Relaxed structures: Pm-3m CsPbCl3(110) on F-43m InP(110)

1 cell of CsPbCl3(110) on 2 of InP(110), with [001] along [001]; the film is strained by +4.6% and +4.6% in the plane and −4.2% along its normal. The learned potential PET-MAD placed the film on the substrate, for up to three pairs of terminations. DFT then relaxed up to 6 Å on each side of the interface, with the rest of the substrate held and the rest of the film rigid, and the same atoms of each slab alone.

The interface (15 Cl, 5 Cs, 22 In, 22 P and 5 Pb atoms), relaxed in r2SCAN+rVV10:
69
Lattice="0 5.886 0 -8.3241 0 0 0 0 53.76" pbc="T T F"
P -6.245 4.235 6.701
P -2.083 4.235 6.701
In -4.165 5.468 7.362
In -0.003 5.468 7.362
In -6.24 2.93 8.921
In -2.079 2.93 8.921
P -8.322 1.466 9.021
P -4.16 1.466 9.021
P -6.242 4.383 11.055
P -2.08 4.383 11.055
In -8.322 5.865 11.115
In -4.16 5.865 11.115
P -4.162 1.472 13.161
P 0 1.472 13.161
In -6.243 2.943 13.161
In -2.081 2.943 13.161
In -4.162 0 15.242
In 0 0 15.242
P -6.243 4.415 15.242
P -2.081 4.415 15.242
P -4.162 1.472 17.323
P 0 1.472 17.323
In -6.243 2.943 17.323
In -2.081 2.943 17.323
In -4.162 0 19.404
In 0 0 19.404
P -6.243 4.415 19.404
P -2.081 4.415 19.404
P -4.162 1.472 21.485
P 0 1.472 21.485
In -6.243 2.943 21.485
In -2.081 2.943 21.485
In -8.318 5.848 23.525
In -4.172 0.001 23.568
P -6.236 4.389 23.587
P -2.092 4.399 23.583
P -8.307 1.452 25.577
P -4.185 1.496 25.666
In -2.057 2.901 25.673
In -6.275 2.982 25.741
In -4.207 5.553 27.41
In -8.315 5.729 27.52
P -2.074 4.296 27.788
P -6.272 4.258 27.955
Cl -0.344 1.556 29.363
Pb -2.884 3.019 30.24
Cl -3.547 5.766 30.592
Cs -6.83 5.445 31.23
Cl -1.21 3.356 32.394
Cl -5.259 2.663 32.589
Pb -7.419 2.804 34.434
Cl -7.419 5.747 34.434
Cs -3.257 5.747 34.434
Cl -5.338 2.804 36.339
Cl -1.176 2.804 36.339
Pb -3.257 2.804 38.243
Cs -7.419 5.747 38.243
Cl -3.257 5.747 38.243
Cl -5.338 2.804 40.148
Cl -1.176 2.804 40.148
Pb -7.419 2.804 42.053
Cl -7.419 5.747 42.053
Cs -3.257 5.747 42.053
Cl -1.71 2.78 43.556
Cl -5.649 2.81 44.253
Cl -2.88 5.712 45.614
Cs -7.55 5.763 45.581
Pb -2.887 2.846 45.934
Cl -0.489 2.823 47.04

The strained slab of Pm-3m CsPbCl3(110) alone (15 Cl, 5 Cs and 5 Pb atoms), relaxed in r2SCAN+rVV10:
25
Lattice="0 5.886 0 -8.3241 0 0 0 0 30.72" pbc="T T F"
Cl -0.506 2.712 6.556
Pb -2.903 2.696 7.675
Cs -7.577 5.664 8.028
Cl -2.89 5.796 8.008
Cl -5.654 2.756 9.361
Cl -1.692 2.825 10.037
Pb -7.422 2.779 11.558
Cl -7.422 5.722 11.558
Cs -3.26 5.722 11.558
Cl -5.341 2.779 13.463
Cl -1.179 2.779 13.463
Pb -3.26 2.779 15.367
Cs -7.422 5.722 15.367
Cl -3.26 5.722 15.367
Cl -5.341 2.779 17.272
Cl -1.179 2.779 17.272
Pb -7.422 2.779 19.177
Cl -7.422 5.722 19.177
Cs -3.26 5.722 19.177
Cl -1.714 2.756 20.68
Cl -5.653 2.786 21.377
Cs -7.553 5.738 22.705
Cl -2.883 5.687 22.738
Pb -2.891 2.821 23.058
Cl -0.492 2.798 24.165
